Relaxed surfaces of YSc3O6 (Ia-3)

Miller indices refer to the conventional cell with roughly a = 10.0 Å. A slab's termination, or an adsorbate's site, needn't be the most stable one. Unless it was free, the lattice is the bulk crystal's, which may come from another functional.

A (111) slab with F added as an adsorbate (1 F, 72 O, 36 Sc and 12 Y atoms, net moment 1 μB), relaxed in r2SCAN with the first 71 atoms held:
121
Lattice="14.1863 0 0 7.0932 12.2857 0 0 0 23.1524" pbc="T T F"
O 14.261 2.085 6.466
O 8.862 11.178 6.466
O 19.436 11.308 6.466
O 3.639 1.794 6.821
O 10.813 2.255 6.821
O 6.827 8.237 6.821
O 12.391 4.884 6.893
O 17.947 8.289 6.893
O 12.221 11.398 6.893
O 6.94 2.232 6.953
O 8.783 4.894 6.953
O 5.556 5.159 6.953
Y 0 0 7.125
Sc 8.906 2.846 7.339
Sc 5.105 3.15 7.339
Sc 7.268 6.29 7.339
Y 6.988 0.063 7.423
Sc 10.97 0.227 7.401
Sc 1.804 2.672 7.401
Y 10.638 6.021 7.423
Y 3.653 6.202 7.423
Sc 8.505 9.387 7.401
Sc 12.697 2.978 7.459
Sc 19.445 9.506 7.459
Sc 10.417 12.087 7.459
Sc 13.905 6.004 7.743
O 15.693 6.966 7.719
O 12.373 7.498 7.719
Sc 16.221 9.04 7.743
Sc 12.433 9.527 7.743
O 14.493 10.107 7.719
O 9.031 0.738 8.117
O 3.217 4.096 8.117
O 9.032 7.452 8.117
O 14.59 4.067 8.167
O 10.414 9.902 8.167
O 17.555 10.602 8.167
O 12.513 0.899 8.498
O 1.615 1 8.498
O 7.151 10.387 8.498
O 5.397 2.991 9.342
O 8.898 3.178 9.342
O 6.985 6.117 9.342
O 6.738 0.019 9.595
O 10.801 5.826 9.595
O 3.741 6.441 9.595
O 3.844 0.058 9.653
O 12.214 3.3 9.653
O 5.221 8.928 9.653
O 13.926 6.285 9.778
O 15.967 8.917 9.778
O 12.667 9.369 9.778
Sc 8.647 1.099 10.13
Sc 3.721 4.248 10.13
Sc 8.911 6.94 10.13
Sc 15.933 6.854 10.195
Sc 12.156 7.346 10.195
Sc 14.47 10.371 10.195
Y 7.093 4.095 10.326
Y 14.186 4.095 10.326
Y 10.64 10.238 10.326
Y 17.733 10.238 10.326
Sc 2.03 0.845 10.457
Sc 5.275 1.251 10.522
Sc 12.44 1.336 10.457
Sc 10.465 3.943 10.522
Sc 5.539 7.092 10.522
Sc 6.809 10.105 10.457
O 14.447 1.905 10.875
O 8.613 11.107 10.875
O 19.499 11.559 10.875
O 16.145 4.894 10.989
O 10.339 8.132 10.995
O 16.056 11.552 10.996
O 10.447 1.76 11.065
O 3.38 2.368 11.061
O 7.377 8.167 11.121
O 7.2 2.068 11.314
O 5.303 4.939 11.312
O 8.798 5.195 11.301
O 12.587 7.193 12.145
O 15.993 7.26 12.24
O 14.121 10.1 12.15
O 5.146 0.734 12.532
O 10.986 4.119 12.53
O 13.805 4.145 12.489
O 5.028 7.29 12.462
O 17.914 9.914 12.483
O 10.85 10.556 12.499
O 1.813 0.701 12.944
O 12.688 1.25 12.941
Sc 14.484 2.185 12.912
O 6.79 10.436 12.881
Sc 8.821 10.931 12.907
Sc 19.25 11.471 12.925
Sc 15.597 5.221 13.127
Y 10.539 2.025 13.235
Y 3.549 2.162 13.228
Sc 10.816 8.398 13.201
Sc 15.992 11.03 13.188
Sc 6.926 1.896 13.315
Sc 9.086 5.078 13.299
Sc 5.405 5.28 13.285
Sc 12.37 5.546 13.259
Sc 12.753 11.075 13.257
Y 6.971 8.222 13.395
Y 14.223 8.205 13.505
Sc 17.578 8.206 13.471
O 8.626 3.061 13.682
O 5.415 3.273 13.738
O 7.253 5.983 13.675
O 8.983 9.05 13.74
O 17.505 12.229 13.739
O 16.002 3.343 13.751
O 10.561 6.404 13.845
O 14.432 12.249 13.841
O 3.424 5.865 13.857
O 14.113 6.123 14.184
O 12.419 9.281 14.172
O 16.006 9.266 14.208
F 5.099 8.604 14.678

A (111) slab with F added as an adsorbate (1 F, 72 O, 36 Sc and 12 Y atoms, net moment 1 μB), relaxed in r2SCAN with the first 71 atoms held:
121
Lattice="14.1863 0 0 7.0932 12.2857 0 0 0 23.1524" pbc="T T F"
O 14.261 2.085 6.466
O 8.862 11.178 6.466
O 19.436 11.308 6.466
O 3.639 1.794 6.821
O 10.813 2.255 6.821
O 6.827 8.237 6.821
O 12.391 4.884 6.893
O 17.947 8.289 6.893
O 12.221 11.398 6.893
O 6.94 2.232 6.953
O 8.783 4.894 6.953
O 5.556 5.159 6.953
Y 0 0 7.125
Sc 8.906 2.846 7.339
Sc 5.105 3.15 7.339
Sc 7.268 6.29 7.339
Y 6.988 0.063 7.423
Sc 10.97 0.227 7.401
Sc 1.804 2.672 7.401
Y 10.638 6.021 7.423
Y 3.653 6.202 7.423
Sc 8.505 9.387 7.401
Sc 12.697 2.978 7.459
Sc 19.445 9.506 7.459
Sc 10.417 12.087 7.459
Sc 13.905 6.004 7.743
O 15.693 6.966 7.719
O 12.373 7.498 7.719
Sc 16.221 9.04 7.743
Sc 12.433 9.527 7.743
O 14.493 10.107 7.719
O 9.031 0.738 8.117
O 3.217 4.096 8.117
O 9.032 7.452 8.117
O 14.59 4.067 8.167
O 10.414 9.902 8.167
O 17.555 10.602 8.167
O 12.513 0.899 8.498
O 1.615 1 8.498
O 7.151 10.387 8.498
O 5.397 2.991 9.342
O 8.898 3.178 9.342
O 6.985 6.117 9.342
O 6.738 0.019 9.595
O 10.801 5.826 9.595
O 3.741 6.441 9.595
O 3.844 0.058 9.653
O 12.214 3.3 9.653
O 5.221 8.928 9.653
O 13.926 6.285 9.778
O 15.967 8.917 9.778
O 12.667 9.369 9.778
Sc 8.647 1.099 10.13
Sc 3.721 4.248 10.13
Sc 8.911 6.94 10.13
Sc 15.933 6.854 10.195
Sc 12.156 7.346 10.195
Sc 14.47 10.371 10.195
Y 7.093 4.095 10.326
Y 14.186 4.095 10.326
Y 10.64 10.238 10.326
Y 17.733 10.238 10.326
Sc 2.03 0.845 10.457
Sc 5.275 1.251 10.522
Sc 12.44 1.336 10.457
Sc 10.465 3.943 10.522
Sc 5.539 7.092 10.522
Sc 6.809 10.105 10.457
O 14.447 1.905 10.875
O 8.613 11.107 10.875
O 19.499 11.559 10.875
O 10.392 1.786 11.027
O 3.423 2.408 11.015
O 16.128 4.902 11.04
O 7.457 8.117 11.023
O 10.347 8.133 11.009
O 16.059 11.546 11.011
O 7.197 2.077 11.312
O 5.282 5.009 11.32
O 8.792 5.194 11.322
O 12.568 7.188 12.157
O 15.933 7.309 12.16
O 14.127 10.077 12.152
O 5.155 0.765 12.549
O 10.995 4.12 12.535
O 5.173 7.438 12.549
O 17.929 9.897 12.503
O 10.875 10.563 12.5
O 13.567 3.975 12.604
O 1.995 0.733 12.685
O 12.545 1.31 12.655
O 6.762 10.218 12.689
Sc 8.715 11.011 12.943
Sc 19.368 11.51 12.936
Sc 14.47 1.905 12.964
Y 10.498 1.975 13.188
Y 3.559 2.218 13.163
Sc 15.84 5.285 13.191
Y 7.235 8.111 13.182
Sc 10.842 8.479 13.194
Sc 16.07 10.987 13.198
Sc 12.773 11.094 13.247
Sc 6.913 1.905 13.309
Sc 9.058 5.047 13.323
Sc 5.321 5.348 13.322
Sc 12.301 5.568 13.294
Sc 17.453 8.041 13.262
Y 14.204 8.202 13.485
O 15.867 3.305 13.605
O 8.621 3.057 13.687
O 5.413 3.316 13.708
O 7.254 5.942 13.718
O 10.514 6.428 13.847
O 9.036 9.149 13.777
O 17.584 12.192 13.773
O 14.482 12.253 13.806
O 17.598 5.943 13.886
F 14.204 0.046 14.119
O 14.162 6.041 14.077
O 16.031 9.177 14.191
O 12.447 9.294 14.19

A (111) slab (72 O, 36 Sc and 12 Y atoms), relaxed in r2SCAN with the first 71 atoms held:
120
Lattice="14.1863 0 0 7.0932 12.2857 0 0 0 23.1524" pbc="T T F"
O 14.261 2.085 6.466
O 8.862 11.178 6.466
O 19.436 11.308 6.466
O 3.639 1.794 6.821
O 10.813 2.255 6.821
O 6.827 8.237 6.821
O 12.391 4.884 6.893
O 17.947 8.289 6.893
O 12.221 11.398 6.893
O 6.94 2.232 6.953
O 8.783 4.894 6.953
O 5.556 5.159 6.953
Y 0 0 7.125
Sc 8.906 2.846 7.339
Sc 5.105 3.15 7.339
Sc 7.268 6.29 7.339
Y 6.988 0.063 7.423
Sc 10.97 0.227 7.401
Sc 1.804 2.672 7.401
Y 10.638 6.021 7.423
Y 3.653 6.202 7.423
Sc 8.505 9.387 7.401
Sc 12.697 2.978 7.459
Sc 19.445 9.506 7.459
Sc 10.417 12.087 7.459
Sc 13.905 6.004 7.743
O 15.693 6.966 7.719
O 12.373 7.498 7.719
Sc 16.221 9.04 7.743
Sc 12.433 9.527 7.743
O 14.493 10.107 7.719
O 9.031 0.738 8.117
O 3.217 4.096 8.117
O 9.032 7.452 8.117
O 14.59 4.067 8.167
O 10.414 9.902 8.167
O 17.555 10.602 8.167
O 12.513 0.899 8.498
O 1.615 1 8.498
O 7.151 10.387 8.498
O 5.397 2.991 9.342
O 8.898 3.178 9.342
O 6.985 6.117 9.342
O 6.738 0.019 9.595
O 10.801 5.826 9.595
O 3.741 6.441 9.595
O 3.844 0.058 9.653
O 12.214 3.3 9.653
O 5.221 8.928 9.653
O 13.926 6.285 9.778
O 15.967 8.917 9.778
O 12.667 9.369 9.778
Sc 8.647 1.099 10.13
Sc 3.721 4.248 10.13
Sc 8.911 6.94 10.13
Sc 15.933 6.854 10.195
Sc 12.156 7.346 10.195
Sc 14.47 10.371 10.195
Y 7.093 4.095 10.326
Y 14.186 4.095 10.326
Y 10.64 10.238 10.326
Y 17.733 10.238 10.326
Sc 2.03 0.845 10.457
Sc 5.275 1.251 10.522
Sc 12.44 1.336 10.457
Sc 10.465 3.943 10.522
Sc 5.539 7.092 10.522
Sc 6.809 10.105 10.457
O 14.447 1.905 10.875
O 8.613 11.107 10.875
O 19.499 11.559 10.875
O 16.159 4.892 11
O 10.343 8.132 10.998
O 16.058 11.548 10.998
O 10.445 1.751 11.057
O 3.385 2.365 11.056
O 7.449 8.171 11.057
O 7.202 2.073 11.311
O 5.287 5.012 11.312
O 8.79 5.199 11.31
O 12.573 7.194 12.156
O 15.86 7.293 12.155
O 14.126 10.093 12.155
O 5.154 0.739 12.535
O 10.971 4.098 12.535
O 13.785 4.126 12.486
O 5.155 7.449 12.533
O 17.915 9.874 12.485
O 10.866 10.571 12.486
O 1.815 0.693 12.932
O 12.68 1.227 12.931
Sc 14.47 2.189 12.909
O 6.786 10.371 12.929
Sc 8.846 10.949 12.908
Sc 19.245 11.438 12.908
Y 10.535 1.993 13.228
Y 3.549 2.171 13.228
Sc 15.676 5.216 13.193
Y 7.196 8.128 13.227
Sc 10.864 8.392 13.191
Sc 16.018 10.975 13.193
Sc 6.919 1.904 13.313
Sc 9.082 5.043 13.312
Sc 5.28 5.347 13.313
Sc 12.382 5.521 13.252
Sc 17.402 7.967 13.25
Sc 12.773 11.092 13.252
Y 14.186 8.193 13.53
O 8.632 3.035 13.697
O 5.405 3.296 13.7
O 7.246 5.961 13.697
O 15.983 3.308 13.758
O 17.559 5.941 13.833
O 10.549 6.398 13.831
O 9.058 9.078 13.755
O 14.45 12.241 13.834
O 17.517 12.191 13.755
O 14.113 6.109 14.189
O 16.03 9.175 14.186
O 12.417 9.299 14.188

A (111) slab (72 O, 36 Sc and 12 Y atoms), relaxed in HSE06+D4 with the first 71 atoms held:
120
Lattice="14.1863 0 0 7.0932 12.2857 0 0 0 23.1524" pbc="T T F"
O 14.261 2.085 6.466
O 8.862 11.178 6.466
O 19.436 11.308 6.466
O 3.639 1.794 6.821
O 10.813 2.255 6.821
O 6.827 8.237 6.821
O 12.391 4.884 6.893
O 17.947 8.289 6.893
O 12.221 11.398 6.893
O 6.94 2.232 6.953
O 8.783 4.894 6.953
O 5.556 5.159 6.953
Y 0 0 7.125
Sc 8.906 2.846 7.339
Sc 5.105 3.15 7.339
Sc 7.268 6.29 7.339
Y 6.988 0.063 7.423
Sc 10.97 0.227 7.401
Sc 1.804 2.672 7.401
Y 10.638 6.021 7.423
Y 3.653 6.202 7.423
Sc 8.505 9.387 7.401
Sc 12.697 2.978 7.459
Sc 19.445 9.506 7.459
Sc 10.417 12.087 7.459
Sc 13.905 6.004 7.743
O 15.693 6.966 7.719
O 12.373 7.498 7.719
Sc 16.221 9.04 7.743
Sc 12.433 9.527 7.743
O 14.493 10.107 7.719
O 9.031 0.738 8.117
O 3.217 4.096 8.117
O 9.032 7.452 8.117
O 14.59 4.067 8.167
O 10.414 9.902 8.167
O 17.555 10.602 8.167
O 12.513 0.899 8.498
O 1.615 1 8.498
O 7.151 10.387 8.498
O 5.397 2.991 9.342
O 8.898 3.178 9.342
O 6.985 6.117 9.342
O 6.738 0.019 9.595
O 10.801 5.826 9.595
O 3.741 6.441 9.595
O 3.844 0.058 9.653
O 12.214 3.3 9.653
O 5.221 8.928 9.653
O 13.926 6.285 9.778
O 15.967 8.917 9.778
O 12.667 9.369 9.778
Sc 8.647 1.099 10.13
Sc 3.721 4.248 10.13
Sc 8.911 6.94 10.13
Sc 15.933 6.854 10.195
Sc 12.156 7.346 10.195
Sc 14.47 10.371 10.195
Y 7.093 4.095 10.326
Y 14.186 4.095 10.326
Y 10.64 10.238 10.326
Y 17.733 10.238 10.326
Sc 2.03 0.845 10.457
Sc 5.275 1.251 10.522
Sc 12.44 1.336 10.457
Sc 10.465 3.943 10.522
Sc 5.539 7.092 10.522
Sc 6.809 10.105 10.457
O 14.447 1.905 10.875
O 8.613 11.107 10.875
O 19.499 11.559 10.875
O 10.445 1.751 11.044
O 3.387 2.364 11.044
O 16.154 4.891 10.983
O 10.345 8.136 10.983
O 7.447 8.171 11.044
O 16.06 11.544 10.983
O 7.196 2.073 11.293
O 5.29 5.018 11.293
O 8.793 5.195 11.293
O 12.567 7.193 12.137
O 15.86 7.287 12.137
O 14.132 10.092 12.137
O 5.152 0.739 12.523
O 10.97 4.092 12.523
O 13.779 4.12 12.467
O 5.158 7.454 12.523
O 17.915 9.873 12.467
O 10.865 10.578 12.467
O 1.816 0.692 12.911
O 12.679 1.227 12.911
Sc 14.47 2.187 12.888
O 6.784 10.367 12.911
Sc 8.845 10.947 12.888
Sc 19.244 11.438 12.888
Y 10.533 1.987 13.201
Y 3.548 2.17 13.201
Sc 15.68 5.214 13.16
Sc 12.384 5.519 13.218
Sc 17.402 7.965 13.218
Y 7.199 8.128 13.201
Sc 10.862 8.385 13.16
Sc 16.017 10.972 13.16
Sc 12.774 11.087 13.218
Sc 6.916 1.9 13.282
Sc 9.083 5.04 13.282
Sc 5.28 5.346 13.282
Y 14.186 8.19 13.49
O 8.632 3.029 13.655
O 5.4 3.296 13.655
O 15.985 3.306 13.711
O 7.247 5.961 13.655
O 9.057 9.075 13.711
O 17.517 12.191 13.711
O 17.561 5.936 13.787
O 10.547 6.395 13.787
O 14.451 12.24 13.787
O 14.111 6.11 14.139
O 16.026 9.165 14.139
O 12.422 9.296 14.139

A (111) slab with F added as an adsorbate (1 F, 72 O, 36 Sc and 12 Y atoms, net moment 1 μB), relaxed in HSE06+D4 with the first 71 atoms held:
121
Lattice="14.1863 0 0 7.0932 12.2857 0 0 0 23.1524" pbc="T T F"
O 14.261 2.085 6.466
O 8.862 11.178 6.466
O 19.436 11.308 6.466
O 3.639 1.794 6.821
O 10.813 2.255 6.821
O 6.827 8.237 6.821
O 12.391 4.884 6.893
O 17.947 8.289 6.893
O 12.221 11.398 6.893
O 6.94 2.232 6.953
O 8.783 4.894 6.953
O 5.556 5.159 6.953
Y 0 0 7.125
Sc 8.906 2.846 7.339
Sc 5.105 3.15 7.339
Sc 7.268 6.29 7.339
Y 6.988 0.063 7.423
Sc 10.97 0.227 7.401
Sc 1.804 2.672 7.401
Y 10.638 6.021 7.423
Y 3.653 6.202 7.423
Sc 8.505 9.387 7.401
Sc 12.697 2.978 7.459
Sc 19.445 9.506 7.459
Sc 10.417 12.087 7.459
Sc 13.905 6.004 7.743
O 15.693 6.966 7.719
O 12.373 7.498 7.719
Sc 16.221 9.04 7.743
Sc 12.433 9.527 7.743
O 14.493 10.107 7.719
O 9.031 0.738 8.117
O 3.217 4.096 8.117
O 9.032 7.452 8.117
O 14.59 4.067 8.167
O 10.414 9.902 8.167
O 17.555 10.602 8.167
O 12.513 0.899 8.498
O 1.615 1 8.498
O 7.151 10.387 8.498
O 5.397 2.991 9.342
O 8.898 3.178 9.342
O 6.985 6.117 9.342
O 6.738 0.019 9.595
O 10.801 5.826 9.595
O 3.741 6.441 9.595
O 3.844 0.058 9.653
O 12.214 3.3 9.653
O 5.221 8.928 9.653
O 13.926 6.285 9.778
O 15.967 8.917 9.778
O 12.667 9.369 9.778
Sc 8.647 1.099 10.13
Sc 3.721 4.248 10.13
Sc 8.911 6.94 10.13
Sc 15.933 6.854 10.195
Sc 12.156 7.346 10.195
Sc 14.47 10.371 10.195
Y 7.093 4.095 10.326
Y 14.186 4.095 10.326
Y 10.64 10.238 10.326
Y 17.733 10.238 10.326
Sc 2.03 0.845 10.457
Sc 5.275 1.251 10.522
Sc 12.44 1.336 10.457
Sc 10.465 3.943 10.522
Sc 5.539 7.092 10.522
Sc 6.809 10.105 10.457
O 14.447 1.905 10.875
O 8.613 11.107 10.875
O 19.499 11.559 10.875
O 3.381 2.367 11.048
O 16.14 4.891 10.975
O 10.343 8.135 10.981
O 16.057 11.549 10.983
O 10.447 1.761 11.052
O 7.376 8.166 11.107
O 7.195 2.067 11.296
O 5.306 4.938 11.295
O 8.802 5.191 11.284
O 12.585 7.193 12.126
O 14.124 10.104 12.132
O 15.999 7.246 12.227
O 5.142 0.735 12.519
O 10.985 4.115 12.519
O 13.801 4.146 12.471
O 5.027 7.273 12.453
O 17.922 9.917 12.461
O 10.848 10.559 12.482
O 1.814 0.701 12.923
O 12.687 1.252 12.921
Sc 14.486 2.181 12.89
O 6.789 10.433 12.858
Sc 8.819 10.929 12.886
Sc 19.251 11.474 12.902
Sc 15.581 5.216 13.092
Y 10.539 2.021 13.207
Y 3.547 2.162 13.2
Sc 12.369 5.548 13.226
Sc 10.815 8.397 13.167
Sc 15.985 11.035 13.153
Sc 12.75 11.071 13.223
Sc 6.924 1.895 13.284
Sc 9.094 5.074 13.268
Sc 5.427 5.279 13.251
Y 6.974 8.221 13.356
Sc 17.576 8.218 13.425
Y 14.226 8.204 13.462
O 8.629 3.055 13.64
O 7.262 5.98 13.632
O 5.415 3.273 13.695
O 16.001 3.34 13.703
O 8.98 9.048 13.695
O 17.503 12.232 13.692
O 10.56 6.404 13.799
O 14.43 12.25 13.796
O 3.426 5.84 13.855
O 14.107 6.128 14.14
O 12.424 9.278 14.123
O 16.003 9.266 14.155
F 5.096 8.606 14.644
